Relaxed crystal structures

MnSiB (Cmcm), relaxed in r2SCAN:
{"group": "Cmcm", "cell": {"a": 3.091, "b": 12.275, "c": 3.057}, "sites": [["Mn", "4c", 0, 0.4, 0.25], ["Si", "4c", 0, 0.2001, 0.25], ["B", "4c", 0, 0.0331, 0.25]]}

MnSiB (Cmcm), no spin, relaxed in r2SCAN:
{"group": "Cmcm", "cell": {"a": 2.992, "b": 12.372, "c": 2.993}, "sites": [["Mn", "4c", 0, 0.3972, 0.25], ["Si", "4c", 0, 0.1996, 0.25], ["B", "4c", 0, 0.0323, 0.25]]}

RuSi3C2 (P-4m2), relaxed in r2SCAN:
{"group": "P-4m2", "cell": {"a": 2.964, "c": 7.648}, "sites": [["Ru", "1a", 0, 0, 0], ["Si", "2f", 0.5, 0.5, 0.1969], ["C", "2g", 0, 0.5, 0.3537], ["Si", "1d", 0, 0, 0.5]]}

Si4ON4 (Pmm2), relaxed in r2SCAN:
{"group": "Pmm2", "cell": {"a": 2.889, "b": 8.029, "c": 4.792}, "sites": [["O", "1a", 0, 0, 0.912], ["Si", "2g", 0, 0.1998, -0.0468], ["Si", "2h", 0.5, 0.3516, 0.453], ["N", "2h", 0.5, 0.2585, 0.1245], ["N", "2g", 0, 0.289, 0.6253]]}

VMnSi4 (Cmmm), relaxed in r2SCAN:
{"group": "Cmmm", "cell": {"a": 7.524, "b": 4.34, "c": 4.342}, "sites": [["V", "2a", 0, 0, 0], ["Mn", "2c", 0.5, 0, 0.5], ["Si", "4g", 0.3357, 0, 0], ["Si", "4h", 0.162, 0, 0.5]]}

MoCr2Si6 (I4/mmm), relaxed in r2SCAN:
{"group": "I4/mmm", "cell": {"a": 3.111, "c": 22.755}, "sites": [["Mo", "2a", 0, 0, 0], ["Cr", "4e", 0, 0, 0.3315], ["Si", "4e", 0, 0, 0.1157], ["Si", "4e", 0, 0, 0.222], ["Si", "4e", 0, 0, 0.4419]]}
